Relaxed surfaces of La10Sn4O3 (I4/mmm)

Miller indices refer to the conventional cell with roughly a = 5.0 Å, c = 37.3 Å. A slab's termination, or an adsorbate's site, needn't be the most stable one. Unless it was free, the lattice is the bulk crystal's, which may come from another functional.

A (001) slab (10 La, 3 O and 4 Sn atoms), relaxed in r2SCAN+rVV10:
17
Lattice="4.9845 0 0 0 4.9845 0 0 0 31.3965" pbc="T T F"
La 0 0 8.004
Sn 2.492 2.492 8.295
O 0 0 10.489
La 2.492 0 10.69
La 0 2.492 10.69
La 0 0 13.145
Sn 2.492 2.492 13.191
O 0 0 15.698
La 2.492 0 15.698
La 0 2.492 15.698
Sn 2.492 2.492 18.206
La 0 0 18.251
La 2.492 0 20.706
La 0 2.492 20.706
O 0 0 20.907
Sn 2.492 2.492 23.101
La 0 0 23.393

A (114) slab (40 La, 12 O and 16 Sn atoms), relaxed in r2SCAN+rVV10 with the first 30 atoms held:
68
Lattice="7.0492 0 0 3.5246 19.8356 0 0 0 29.1897" pbc="T T F"
Sn 3.525 11.209 12.049
La 7.049 11.205 12.048
Sn 3.525 1.888 12.276
La 7.049 2.354 12.453
La 1.762 8.243 12.806
La 5.287 8.243 12.806
O 7.049 13.573 12.948
La 5.287 18.903 13.089
La 8.811 18.903 13.089
La 3.525 4.956 13.442
Sn 7.049 5.422 13.619
Sn 3.525 15.937 13.846
La 7.049 15.94 13.848
O 3.525 7.499 14.409
La 5.287 12.947 14.595
La 8.811 12.947 14.595
O 7.049 18.394 14.781
La 3.525 9.953 15.342
Sn 7.049 9.957 15.343
Sn 7.049 0.636 15.57
La 3.525 1.101 15.747
La 1.762 6.99 16.101
La 5.287 6.99 16.101
O 3.525 12.32 16.242
La 5.287 17.65 16.383
La 8.811 17.65 16.383
La 7.049 3.704 16.737
Sn 3.525 4.169 16.914
La 3.525 14.688 17.142
Sn 7.049 14.684 17.141
La 5.34 15.607 8.095
La 8.758 15.607 8.095
O 3.525 10.273 8.31
La 3.525 12.516 8.553
Sn 7.049 12.631 8.783
Sn 7.049 3.016 9.177
La 1.725 9.392 9.374
La 5.324 9.392 9.374
La 3.525 3.589 9.532
O 3.525 14.865 9.573
La 1.723 0.242 9.657
La 5.326 0.242 9.657
La 7.049 6.038 10.357
Sn 3.525 6.678 10.376
Sn 7.049 17.193 10.543
La 3.525 17.209 10.711
O 7.049 8.771 11.054
La 5.27 14.252 11.307
La 8.829 14.252 11.307
O 3.525 19.763 11.49
O 7.049 6.217 17.741
La 5.267 11.684 17.979
La 8.831 11.684 17.979
O 3.525 17.088 18.155
Sn 3.525 8.642 18.578
La 7.049 8.863 18.758
Sn 7.049 19.154 18.844
La 3.525 19.79 18.814
La 1.736 5.798 19.475
La 5.314 5.798 19.475
La 3.525 2.411 19.636
O 7.049 11.226 19.558
La 5.299 16.315 19.796
La 8.799 16.315 19.796
Sn 7.049 3.006 19.979
Sn 3.525 13.512 20.288
La 7.049 13.066 20.944
O 7.049 15.282 20.871

A (101) slab (30 La, 9 O and 12 Sn atoms), relaxed in r2SCAN+rVV10 with the first 21 atoms held:
51
Lattice="4.9845 0 0 -2.4923 18.7076 0 0 0 30.0979" pbc="T T F"
La 2.492 9.571 12.398
O 2.492 12.267 12.76
La 0 12.392 12.777
La 2.492 14.869 13.11
La 0 17.379 13.447
O 2.492 17.379 13.447
La 0 1.182 13.785
La 2.492 3.659 14.118
O 0 3.784 14.134
La 0 6.48 14.497
Sn 0 9.733 14.934
La 2.492 12.06 15.247
Sn 0 14.541 15.58
La 2.492 17.047 15.917
Sn 2.492 0.846 16.254
La 0 3.327 16.588
Sn 2.492 5.654 16.901
La 2.492 8.907 17.338
O 2.492 11.603 17.7
La 0 11.728 17.717
La 2.492 14.205 18.05
La 0 12.942 7.82
O 2.492 13.312 7.913
La 2.492 15.699 8.132
O 2.492 18.178 8.375
La 0 18.172 8.458
La 0 1.901 8.863
La 2.492 4.458 9.095
O 0 4.627 9.255
La 0 7.138 9.942
Sn 0 10.452 10.048
La 2.492 12.661 10.297
Sn 0 15.252 10.485
La 2.492 17.792 10.97
Sn 2.492 1.527 11.211
La 0 3.9 11.67
Sn 2.492 6.274 11.963
La 0 16.706 18.334
O 2.492 16.696 18.561
La 0 0.493 18.671
La 2.492 2.996 18.983
O 0 2.982 19.239
La 0 5.782 19.251
Sn 0 9.155 19.839
La 2.492 11.6 20.278
Sn 0 13.97 20.373
Sn 2.492 0.122 21.02
La 2.492 16.39 21.019
La 2.492 7.869 21.441
Sn 2.492 4.791 21.649
La 0 2.628 21.663

A (100) slab (50 La, 15 O and 20 Sn atoms), relaxed in r2SCAN+rVV10:
85
Lattice="4.9845 0 0 0 37.0816 0 0 0 25.609" pbc="T T F"
O 0 0 7.684
La 2.492 0 7.727
La 2.492 5.101 7.731
La 2.492 13.406 7.716
La 2.492 18.541 7.665
La 2.492 23.676 7.716
La 2.492 31.981 7.731
La 0 2.515 7.811
O 0 5.192 7.839
O 0 31.89 7.839
La 0 34.566 7.811
Sn 0 16.058 7.994
Sn 0 21.023 7.994
Sn 0 11.174 8.098
Sn 0 25.908 8.098
La 0 7.917 8.256
La 0 29.164 8.256
O 2.492 18.541 10.14
Sn 2.492 2.483 10.171
O 2.492 13.432 10.167
O 2.492 23.649 10.167
Sn 2.492 34.599 10.171
La 0 0 10.29
La 0 4.903 10.337
La 0 32.179 10.337
Sn 2.492 7.286 10.355
La 2.492 10.64 10.411
La 0 13.505 10.352
La 2.492 16.023 10.356
La 0 18.541 10.376
La 2.492 21.058 10.356
La 0 23.576 10.352
La 2.492 26.442 10.411
Sn 2.492 29.795 10.355
O 0 0 12.805
La 2.492 0 12.805
La 0 2.502 12.805
La 2.492 4.895 12.805
O 0 5.126 12.805
La 0 7.762 12.805
Sn 0 11.135 12.805
La 2.492 13.523 12.805
Sn 0 16.014 12.805
La 2.492 18.541 12.805
Sn 0 21.068 12.805
La 2.492 23.559 12.805
Sn 0 25.946 12.805
La 0 29.32 12.805
O 0 31.956 12.805
La 2.492 32.187 12.805
La 0 34.579 12.805
La 2.492 10.64 15.198
La 0 18.541 15.233
La 2.492 26.442 15.198
La 0 0 15.319
La 0 4.903 15.272
Sn 2.492 7.286 15.254
La 0 13.505 15.258
La 2.492 16.023 15.253
La 2.492 21.058 15.253
La 0 23.576 15.258
Sn 2.492 29.795 15.254
La 0 32.179 15.272
Sn 2.492 2.483 15.438
O 2.492 13.432 15.442
O 2.492 23.649 15.442
Sn 2.492 34.599 15.438
O 2.492 18.541 15.469
La 0 7.917 17.353
La 0 29.164 17.353
Sn 0 11.174 17.511
Sn 0 25.908 17.511
Sn 0 16.058 17.615
Sn 0 21.023 17.615
La 0 2.515 17.798
O 0 5.192 17.77
O 0 31.89 17.77
La 0 34.566 17.798
O 0 0 17.925
La 2.492 0 17.882
La 2.492 5.101 17.878
La 2.492 13.406 17.893
La 2.492 18.541 17.944
La 2.492 23.676 17.893
La 2.492 31.981 17.878

A (116) slab (40 La, 12 O and 16 Sn atoms), relaxed in r2SCAN+rVV10 with the first 28 atoms held:
68
Lattice="7.0492 0 0 0 21.344 0 0 0 27.3804" pbc="T T F"
O 0 13.371 11.388
Sn 3.525 6.411 11.476
La 0 6.844 11.723
La 1.762 3.498 11.844
La 5.287 3.498 11.844
Sn 0 0.451 12.134
La 3.525 0.454 12.136
La 1.762 18.725 12.413
La 5.287 18.725 12.413
La 0 15.652 12.689
Sn 3.525 15.655 12.691
La 1.762 12.607 12.981
La 5.287 12.607 12.981
La 3.525 9.262 13.102
Sn 0 9.695 13.349
O 3.525 2.735 13.437
O 0 17.852 13.943
O 3.525 11.625 14.45
Sn 0 4.665 14.538
La 3.525 5.097 14.785
La 1.762 1.752 14.906
La 5.287 1.752 14.906
Sn 3.525 20.049 15.196
La 0 20.052 15.198
La 1.762 16.979 15.474
La 5.287 16.979 15.474
Sn 0 13.909 15.752
La 3.525 13.906 15.75
O 0 0.132 8.193
Sn 0 8.02 8.573
La 1.771 5.253 8.702
La 5.278 5.253 8.702
O 3.525 15.183 8.863
La 0 2.252 8.987
La 3.525 8.557 9.028
Sn 3.525 2.239 9.125
La 1.77 20.501 9.21
La 5.28 20.501 9.21
La 3.525 17.35 9.544
La 1.691 14.202 9.731
La 5.358 14.202 9.731
Sn 0 17.396 9.692
La 0 10.778 10.233
O 0 4.59 10.358
Sn 3.525 11.434 10.358
O 3.525 19.583 10.789
La 0 7.56 16.13
La 1.75 10.88 16.054
La 5.299 10.88 16.054
Sn 3.525 8.022 16.42
O 0 0.955 16.551
O 3.525 16.171 17.06
Sn 3.525 2.92 17.542
O 0 9.723 17.47
La 0 3.565 17.651
La 1.719 0.1 18.133
La 5.33 0.1 18.133
Sn 0 18.258 18.189
La 3.525 18.243 18.429
La 1.817 15 18.588
La 5.232 15 18.588
La 3.525 5.83 18.834
Sn 3.525 12.091 18.793
La 0 12.304 18.751
O 3.525 20.429 19.034
La 1.727 9.148 19.179
La 5.322 9.148 19.179
Sn 0 6.344 19.289

A (215) slab (50 La, 15 O and 20 Sn atoms), relaxed in r2SCAN+rVV10 with the first 32 atoms held:
85
Lattice="11.1457 0 0 -5.5729 19.3602 0 0 0 27.1487" pbc="T T F"
La 5.573 15.024 11.573
Sn -1.115 6.593 11.779
La 3.344 18.07 11.821
La 7.802 9.311 12.126
O 2.229 9.431 12.09
La 6.687 1.425 12.169
La 4.458 4.171 12.507
Sn 5.573 11.88 12.517
Sn -2.229 15.821 12.497
La 2.229 6.917 12.845
O 1.115 18.27 12.924
La -4.458 18.391 12.888
Sn 10.031 1.749 13.235
La 0 9.632 13.193
La -2.229 12.678 13.441
O 2.229 4.492 13.574
La 7.802 4.492 13.574
La 1.115 15.665 13.707
Sn 5.573 7.234 13.914
La -1.115 18.712 13.956
O -2.229 10.073 14.224
La 2.229 2.066 14.303
La 3.344 9.953 14.261
La 0 4.812 14.642
Sn 4.458 16.463 14.631
Sn 1.115 12.522 14.652
La 8.917 7.559 14.98
La 2.229 19.033 15.023
O -3.344 18.912 15.059
La 6.687 10.273 15.328
Sn 5.573 2.391 15.37
La 4.458 13.32 15.576
La 2.16 2.719 8.357
O -0.232 7.916 8.378
Sn -4.217 14.747 8.528
La 0.087 5.708 8.653
La -2.402 8.572 8.702
La 4.317 16.847 8.663
Sn 7.946 0.485 9.119
La 5.713 2.997 9.234
O 0.124 3.258 9.232
La 6.736 11.773 9.519
Sn 3.294 5.773 9.65
La -3.334 17.607 9.647
La -1.136 14.351 9.823
O 6.799 8.679 9.94
La 1.217 8.919 9.868
La -0.025 0.798 10.112
La 8.996 3.479 10.295
Sn -1.163 11.185 10.393
Sn 2.148 15.243 10.496
O 5.533 17.562 10.644
La 0.068 17.947 10.625
La 6.697 6.243 10.677
La 4.569 8.933 11.008
Sn 3.379 1.191 11.055
O 6.674 3.814 11.314
La 1.086 3.762 11.532
La 2.28 12.129 11.513
La 3.29 5.204 15.699
La -3.385 16.263 15.65
O 9.016 5.188 15.917
Sn 1.109 7.888 16.028
La 11.033 0.015 16.127
La 8.989 2.727 16.443
La -1.188 10.425 16.512
O 4.477 10.711 16.513
Sn -3.279 13.107 16.64
La 6.697 5.435 16.819
Sn 0.01 17.237 16.81
O 8.774 0.301 17.205
La 3.251 0.274 17.253
La 4.454 8.052 17.265
La 0.007 14.037 17.296
Sn 1.105 3.076 17.424
La 2.226 10.795 17.529
La 3.24 16.687 17.625
O 4.482 5.628 17.785
La -0.897 6.015 17.849
Sn 7.687 8.438 18.014
La 6.748 0.707 18.343
La 5.701 11.463 18.473
Sn 3.112 13.666 18.58
O 4.598 1.392 18.767
La 4.092 3.594 18.788

A (103) slab (30 La, 9 O and 12 Sn atoms), relaxed in r2SCAN+rVV10 with the first 20 atoms held:
51
Lattice="4.9845 0 0 -2.4923 19.9916 0 0 0 29.1261" pbc="T T F"
La 2.492 4.667 12.013
O 0 4.784 12.061
La 2.492 19.059 12.443
O 2.492 13.344 12.825
La 0 13.46 12.872
La 0 7.307 13.078
Sn 2.492 1.413 13.389
La 2.492 15.779 13.807
La 0 3.735 14.325
Sn 0 10.351 14.305
La 0 18.127 14.754
O 2.492 18.127 14.754
Sn 2.492 5.913 15.203
La 2.492 12.528 15.184
La 0 0.485 15.701
Sn 0 14.85 16.12
La 2.492 8.957 16.431
La 2.492 2.803 16.636
O 0 2.92 16.683
La 2.492 17.195 17.066
La 0 1.288 7.889
La 0 15.131 8.168
O 2.492 15.45 8.364
Sn 2.492 3.161 8.911
La 2.492 17.676 9.151
La 0 9.226 9.34
La 0 5.425 9.596
Sn 0 12.288 9.743
O 0 0.063 9.961
La 2.492 0.002 10.25
La 2.492 14.269 10.543
Sn 2.492 7.649 10.592
La 0 2.317 11.182
Sn 0 16.69 11.345
La 2.492 10.742 12
La 0 11.581 17.439
La 0 5.506 17.49
O 2.492 11.459 17.619
Sn 0 19.508 18.193
La 2.492 13.998 18.488
Sn 0 8.563 18.889
La 0 1.974 18.975
O 2.492 16.314 19.427
La 0 16.153 19.645
Sn 2.492 3.957 19.746
La 2.492 10.785 20.004
La 2.492 7.012 20.161
Sn 0 12.951 20.4
La 2.492 18.536 20.429
O 0 0.791 21.155
La 2.492 1.097 21.323

A (114) slab (40 La, 12 O and 16 Sn atoms), relaxed in r2SCAN+rVV10 with the first 26 atoms held:
68
Lattice="7.0492 0 0 3.5246 19.8356 0 0 0 28.2567" pbc="T T F"
La 1.762 8.243 11.873
La 5.287 8.243 11.873
O 7.049 13.573 12.015
La 5.287 18.903 12.156
La 8.811 18.903 12.156
La 3.525 4.956 12.509
Sn 7.049 5.422 12.686
Sn 3.525 15.937 12.913
La 7.049 15.94 12.915
O 3.525 7.499 13.476
La 5.287 12.947 13.662
La 8.811 12.947 13.662
O 7.049 18.394 13.848
La 3.525 9.953 14.409
Sn 7.049 9.957 14.41
Sn 7.049 0.636 14.637
La 3.525 1.101 14.814
La 1.762 6.99 15.168
La 5.287 6.99 15.168
O 3.525 12.32 15.309
La 5.287 17.65 15.45
La 8.811 17.65 15.45
La 7.049 3.704 15.804
Sn 3.525 4.169 15.981
La 3.525 14.688 16.209
Sn 7.049 14.684 16.208
La 3.525 12.809 7.554
Sn 7.049 12.277 7.959
Sn 7.049 3.007 8.286
La 1.711 9.39 8.47
La 5.339 9.39 8.47
La 3.525 3.588 8.644
O 3.525 14.7 8.672
La 1.736 0.229 8.77
La 5.313 0.229 8.77
Sn 3.525 6.675 9.435
La 7.049 6.029 9.459
La 3.525 17.015 9.492
Sn 7.049 17.229 9.689
O 7.049 8.83 10.153
La 5.309 14.21 10.316
La 8.79 14.21 10.316
O 3.525 19.65 10.511
Sn 3.525 11.199 10.868
La 7.049 11.194 11.159
Sn 3.525 1.809 11.351
La 7.049 2.304 11.546
O 7.049 6.242 16.865
La 5.299 11.662 16.946
La 8.799 11.662 16.946
O 3.525 17.125 17.202
La 7.049 8.749 17.516
Sn 3.525 8.698 17.716
Sn 7.049 19.18 17.872
La 3.525 19.831 17.9
La 1.73 5.754 18.662
La 5.319 5.754 18.662
O 7.049 11.054 18.683
La 3.525 2.506 18.905
La 5.247 16.486 18.884
La 8.852 16.486 18.884
Sn 7.049 2.983 19.045
O 3.525 4.679 19.51
Sn 3.525 13.261 19.478
La 7.049 13.368 19.723
O 7.049 15.616 19.946
La 5.244 10.273 20.155
La 8.855 10.273 20.155

A (114) slab (40 La, 12 O and 16 Sn atoms), relaxed in r2SCAN+rVV10:
68
Lattice="7.0492 0 0 3.5246 19.8356 0 0 0 28.818" pbc="T T F"
La 2.253 0.513 7.956
O 3.49 6.451 8.572
Sn 6.895 17.415 8.638
La 3.325 17.396 8.719
O 0.423 0.029 9.149
Sn 7.028 8.129 9.125
La 5.439 14.324 9.087
La 3.49 8.598 9.264
La 8.901 14.794 9.329
La 1.711 5.323 9.419
La 5.307 5.378 9.39
Sn 3.512 11.806 10.206
La 6.935 2.194 10.251
Sn 3.466 2.348 10.327
La 7.061 11.144 10.257
O 6.961 13.774 10.878
La 8.801 19.189 10.98
O 7.004 4.671 11.118
La 5.23 19.177 11.225
Sn 3.527 16.236 11.834
La 7.077 16.22 11.803
Sn 3.487 6.827 12.131
La 7.015 7.316 12.336
La 8.76 13.296 12.64
La 5.261 13.301 12.665
O 7.111 18.567 12.75
La 1.699 4.004 12.845
La 5.228 4.018 12.81
La 3.482 10.009 13.332
Sn 7.006 10.45 13.488
Sn 7.027 1.107 13.592
La 3.513 1.092 13.66
O 3.477 12.507 14.245
La 5.316 17.905 14.413
La 8.841 18.009 14.405
O 3.477 3.571 14.573
La 3.513 14.986 15.158
Sn 7.027 14.971 15.226
Sn 7.006 5.628 15.33
La 3.482 6.069 15.486
La 5.228 12.059 16.008
La 8.748 12.074 15.973
O 3.586 17.347 16.068
La 1.711 2.782 16.178
La 5.261 2.777 16.153
La 7.015 8.762 16.483
Sn 3.487 9.251 16.687
La 3.553 19.694 17.015
Sn 7.051 19.678 16.984
La 8.755 16.737 17.593
O 7.004 11.407 17.7
La 5.276 16.725 17.838
O 6.961 2.304 17.94
Sn 3.466 13.73 18.491
Sn 3.512 4.272 18.612
La 7.061 4.934 18.561
La 6.935 13.884 18.567
La 5.307 10.7 19.428
La 8.76 10.755 19.399
La 1.852 1.284 19.489
La 3.49 7.48 19.554
La 5.439 1.754 19.731
Sn 7.028 7.949 19.693
O 7.472 16.049 19.669
La 6.85 18.517 20.099
O 3.49 9.627 20.246
Sn 3.371 18.498 20.18
La 9.302 15.565 20.862

A (116) slab (40 La, 12 O and 16 Sn atoms), relaxed in r2SCAN+rVV10 with the first 26 atoms held:
68
Lattice="7.0492 0 0 0 21.344 0 0 0 27.7986" pbc="T T F"
La 1.762 11.741 11.818
La 5.287 11.741 11.818
La 0 8.668 12.094
Sn 3.525 8.671 12.096
La 1.762 5.623 12.387
La 5.287 5.623 12.387
La 3.525 2.278 12.508
Sn 0 2.71 12.754
O 3.525 17.094 12.843
O 0 10.868 13.349
O 3.525 4.641 13.855
Sn 0 19.025 13.943
La 3.525 19.457 14.19
La 1.762 16.112 14.311
La 5.287 16.112 14.311
La 0 13.068 14.604
Sn 3.525 13.064 14.602
La 1.762 9.995 14.88
La 5.287 9.995 14.88
Sn 0 6.925 15.158
La 3.525 6.921 15.156
La 1.762 3.877 15.448
La 5.287 3.877 15.448
La 0 0.532 15.569
Sn 3.525 0.964 15.816
O 0 15.348 15.904
Sn 0 1.048 8.043
La 1.733 19.581 8.122
La 5.316 19.581 8.122
La 3.525 1.575 8.5
La 0 16.437 8.473
Sn 3.525 16.617 8.493
La 1.812 13.68 8.688
La 5.237 13.68 8.688
La 3.525 10.514 8.874
Sn 0 10.459 9.04
La 1.662 7.373 9.237
La 5.387 7.373 9.237
La 0 3.871 9.646
Sn 3.525 4.522 9.728
O 0 18.973 9.819
O 3.525 12.5 10.235
O 0 6.409 10.801
Sn 3.525 20.688 10.886
La 1.751 17.823 11.227
La 5.298 17.823 11.227
La 0 21.152 11.174
Sn 0 14.782 11.452
La 3.525 14.775 11.549
O 3.525 9.142 16.498
Sn 3.525 17.264 16.91
O 0 2.916 17.027
La 0 17.92 17.044
Sn 0 11.335 17.602
La 1.679 14.525 17.583
La 5.37 14.525 17.583
La 3.525 11.393 17.735
La 1.767 8.263 18.078
La 5.282 8.263 18.078
Sn 3.525 5.149 18.167
La 0 5.161 18.372
O 3.525 13.56 18.432
La 3.525 20.155 18.496
La 1.754 2.042 18.648
La 5.295 2.042 18.648
Sn 0 20.641 18.673
O 0 7.274 19.108
O 3.525 0.841 19.421

A (112) slab (30 La, 9 O and 12 Sn atoms), relaxed in r2SCAN+rVV10 with the first 20 atoms held:
51
Lattice="7.0492 0 0 0 18.8728 0 0 0 26.1996" pbc="T T F"
La 1.762 12.284 11.283
La 5.287 12.284 11.283
O 0 3.751 11.454
Sn 3.525 5.934 11.869
La 0 6.423 11.962
La 1.762 17.227 12.222
La 5.287 17.227 12.222
La 3.525 9.159 12.482
Sn 0 9.648 12.575
O 3.525 11.831 12.99
La 1.762 3.298 13.162
La 5.287 3.298 13.162
Sn 0 14.414 13.481
La 3.525 14.41 13.481
O 3.525 16.898 13.954
Sn 0 0.51 14.426
La 3.525 0.513 14.427
La 1.762 11.625 14.745
La 5.287 11.625 14.745
O 3.525 3.093 14.917
La 1.731 12.985 7.883
La 5.318 12.985 7.883
Sn 0 6.525 8.654
La 1.756 17.876 8.778
La 5.293 17.876 8.778
La 3.525 7.177 8.9
Sn 3.525 10.416 9.052
La 0 9.746 9.233
O 0 12.475 9.465
La 1.702 3.853 9.581
La 5.347 3.853 9.581
Sn 3.525 15.113 9.916
La 0 15.045 10.172
O 0 17.591 10.4
Sn 3.525 1.114 10.848
La 0 1.162 11.104
La 3.525 5.761 15.224
Sn 0 5.21 15.352
La 0 8.382 15.606
Sn 3.525 8.926 15.718
La 1.759 16.535 15.732
La 5.29 16.535 15.732
O 0 11.828 16.284
La 1.753 2.565 16.745
La 5.296 2.565 16.745
Sn 3.525 13.837 16.736
O 0 16.239 17.348
La 0 13.743 17.352
Sn 3.525 18.761 17.702
O 0 1.747 17.989
La 0 18.435 18.329

A (217) slab (50 La, 15 O and 20 Sn atoms), relaxed in r2SCAN+rVV10 with the first 32 atoms held:
85
Lattice="11.1457 0 0 1.1146 20.1155 0 0 0 26.1326" pbc="T T F"
La 4.458 5.62 11.121
La 8.917 14.178 11.148
La 1.115 17.177 11.095
La 2.229 8.387 11.166
La 11.146 11.123 11.224
Sn 4.458 18.068 11.929
La 1.115 0.549 12.046
O 6.687 0.433 12.095
Sn 10.031 3.289 12.102
O 2.229 6.052 12.149
La 7.802 6.052 12.149
Sn 5.573 8.815 12.195
O 8.917 11.671 12.203
La 3.344 11.555 12.252
Sn 1.115 14.152 12.368
La 4.458 0.982 13.073
La 2.229 3.718 13.131
La 7.802 18.042 13.15
La 11.146 6.484 13.176
La 8.917 9.251 13.221
La 4.458 15.043 13.202
La 6.687 11.987 13.279
Sn 11.146 18.933 13.984
O 2.229 1.298 14.149
La 7.802 1.414 14.101
Sn 5.573 4.154 14.157
La 3.344 6.917 14.203
O 8.917 6.917 14.203
Sn 1.115 9.68 14.25
La 10.031 12.42 14.306
O 4.458 12.536 14.257
Sn 7.802 15.016 14.423
La 11.004 18.679 8.037
La 5.392 4.094 8.065
Sn 7.964 1.716 8.228
La 0.852 9.742 8.157
Sn 2.493 16.568 8.164
Sn 3.43 7.152 8.262
Sn 10.274 12.48 8.481
O 6.485 9.706 8.577
La 8.918 4.818 8.901
La 4.37 10.399 8.878
La 3.336 19.516 8.913
La 0.112 1.966 9.042
La 6.684 7.497 8.97
La 2.11 13.532 9.233
La 5.539 16.299 9.383
O 6.668 5.116 9.934
La 7.904 10.83 9.949
La 6.818 19.964 9.855
La 1.239 5.257 9.961
O 2.207 10.682 9.988
Sn 8.846 17.298 10.047
O 12.193 19.591 9.951
Sn 3.39 2.455 10.092
Sn 10.049 7.909 10.162
Sn 5.521 13.254 10.385
La 8.948 0.143 11.076
La 6.706 2.923 11.185
La 11.266 15.851 14.956
La 3.289 18.771 14.994
La 8.891 4.586 15.152
La 6.604 7.427 15.185
La 11.036 1.834 15.277
La 4.517 10.053 15.259
La 2.207 12.832 15.472
Sn 6.73 19.782 15.985
O 8.816 2.407 16.169
Sn 1.223 5.068 16.211
Sn 7.805 10.517 16.223
La 3.339 2.111 16.271
Sn 3.323 15.748 16.301
O 4.393 7.729 16.365
La 9.947 7.728 16.377
O 11.088 13.121 16.458
La 5.712 13.224 16.496
La 6.313 16.717 16.766
La 9.735 18.669 16.82
La 4.605 5.366 17.2
La 9.317 14.512 17.248
La 2.227 8.27 17.303
La 6.978 2.317 17.487
La 10.73 11.091 17.636
O 4.859 3.176 17.672
O 11.259 8.934 17.86

A (215) slab (50 La, 15 O and 20 Sn atoms), relaxed in r2SCAN+rVV10 with the first 31 atoms held:
85
Lattice="11.1457 0 0 -5.5729 19.3602 0 0 0 26.181" pbc="T T F"
La 2.229 3.709 11.361
O 1.115 15.062 11.44
La 6.687 15.183 11.403
La 0 6.423 11.708
Sn 4.458 17.901 11.75
La -2.229 9.47 11.957
O 2.229 1.283 12.09
La 7.802 1.283 12.09
La 1.115 12.457 12.223
Sn 5.573 4.026 12.429
La -1.115 15.503 12.471
O 8.917 6.865 12.74
La 3.344 6.744 12.776
La -3.344 18.218 12.819
Sn 4.458 13.255 13.147
La 0 1.604 13.157
Sn 1.115 9.314 13.167
La 8.917 4.35 13.495
La 2.229 15.824 13.538
O -3.344 15.704 13.574
La 6.687 7.065 13.843
Sn 0 18.543 13.885
La 4.458 10.111 14.091
La 3.344 1.925 14.224
O 8.917 1.925 14.224
La -3.344 13.099 14.357
Sn 1.115 4.668 14.564
La 5.573 16.145 14.606
La -1.115 7.386 14.911
O 4.458 7.506 14.874
La 3.344 18.86 14.953
La 5.197 0.07 7.911
O 5.384 19.012 8.232
La -3.346 14.28 8.302
Sn 3.477 2.844 8.386
La 0.877 5.326 8.533
La -0.783 11.161 8.477
La 5.641 16.823 8.58
La 8.9 0.406 8.756
O 6.486 5.382 8.906
Sn -0.843 8.067 9.047
La 6.708 3.156 9.145
Sn 2.216 12.052 9.086
La 0.13 14.701 9.154
La 4.368 6.024 9.283
O 5.663 14.22 9.289
Sn -2.233 17.226 9.602
La 1.263 0.708 9.709
O 6.635 0.638 9.791
La 2.211 8.962 10.084
Sn 10.044 3.317 10.304
La 5.458 11.912 10.269
La 3.407 14.791 10.28
O 2.21 6.132 10.438
La 7.896 6.338 10.403
La 1.128 17.622 10.76
Sn -2.229 12.67 10.98
Sn 5.551 8.691 11.092
La 4.511 0.914 11.152
Sn -0.022 13.999 15.214
Sn 7.784 9.891 15.325
La 6.628 2.272 15.384
La 4.459 4.883 15.588
La 0.163 10.842 15.919
La -2.375 16.39 15.912
O 3.373 16.43 15.878
Sn -4.475 19.307 16.039
La 2.082 7.701 16.161
La 3.37 13.647 16.219
O 4.382 2.449 16.461
Sn 7.837 5.367 16.636
La 9.701 2.406 16.665
O -0.113 8.736 16.828
La 1.125 16.636 16.942
La 5.473 7.911 17.143
Sn 3.372 10.526 17.192
La 2.115 3.118 17.329
Sn 6.438 14.498 17.262
O -0.978 17.399 17.375
La 4.482 0.268 17.454
La -0.06 5.015 17.625
La 6.378 11.399 17.815
La 4.668 17.24 17.811
Sn 7.762 0.177 17.968
La -1.965 8.255 17.996

A (1 1 10) slab (50 La, 15 O and 20 Sn atoms), relaxed in r2SCAN+rVV10 with the first 42 atoms held:
85
Lattice="7.0492 0 0 0 25.5799 0 0 0 30.4114" pbc="T T F"
Sn 0 22.616 12.186
La 3.525 22.614 12.184
O 3.525 7.465 12.373
La 1.762 0.084 12.651
La 5.287 0.084 12.651
O 0 18.282 12.929
La 0 3.133 13.119
Sn 3.525 3.131 13.116
La 1.762 6.159 13.563
La 5.287 6.159 13.563
La 3.525 13.883 13.61
Sn 0 9.075 13.904
O 3.525 24.449 13.928
Sn 0 14.243 13.953
La 3.525 9.436 14.247
La 1.762 17.159 14.293
La 5.287 17.159 14.293
La 0 20.185 14.738
Sn 3.525 20.188 14.741
O 0 5.036 14.927
La 1.762 23.235 15.206
La 5.287 23.235 15.206
O 3.525 15.854 15.484
Sn 0 0.702 15.671
La 3.525 0.705 15.673
La 1.762 3.731 16.118
La 5.287 3.731 16.118
La 0 11.454 16.165
Sn 3.525 6.647 16.458
Sn 3.525 11.815 16.508
O 0 22.021 16.483
La 0 7.008 16.801
La 1.762 14.731 16.848
La 5.287 14.731 16.848
Sn 0 17.76 17.296
La 3.525 17.757 17.293
O 3.525 2.608 17.482
La 1.762 20.807 17.76
La 5.287 20.807 17.76
O 0 13.426 18.039
La 0 23.857 18.228
Sn 3.525 23.854 18.225
O 0 23.149 8.361
La 3.525 18.624 8.843
Sn 0 19.066 8.959
La 1.813 21.955 8.971
La 5.236 21.955 8.971
La 0 25.122 9.491
Sn 3.525 25.083 9.711
La 1.694 2.734 10.083
La 5.355 2.734 10.083
O 3.525 20.689 10.307
La 3.525 5.441 10.592
Sn 0 5.625 10.608
La 1.811 8.567 10.907
La 5.238 8.567 10.907
La 0 16.477 11.204
O 0 1.25 11.312
Sn 3.525 16.71 11.432
Sn 3.525 11.336 11.535
La 1.774 19.672 11.816
La 5.275 19.672 11.816
La 0 11.681 12.069
La 3.525 9.203 18.339
La 1.752 1.219 18.598
La 5.297 1.219 18.598
Sn 0 9.541 18.874
Sn 0 4.198 18.97
O 3.525 19.593 19.134
La 3.525 4.43 19.199
La 1.743 12.278 19.494
La 5.306 12.278 19.494
Sn 3.525 15.308 19.784
La 0 15.289 19.945
O 0 0.229 20.118
La 1.778 18.345 20.466
La 5.272 18.345 20.466
Sn 0 21.454 20.719
La 3.525 21.488 20.881
O 0 17.162 21.213
Sn 3.525 1.874 21.454
La 1.705 24.596 21.489
La 5.344 24.596 21.489
La 0 2.324 21.57
O 3.525 23.405 22.091
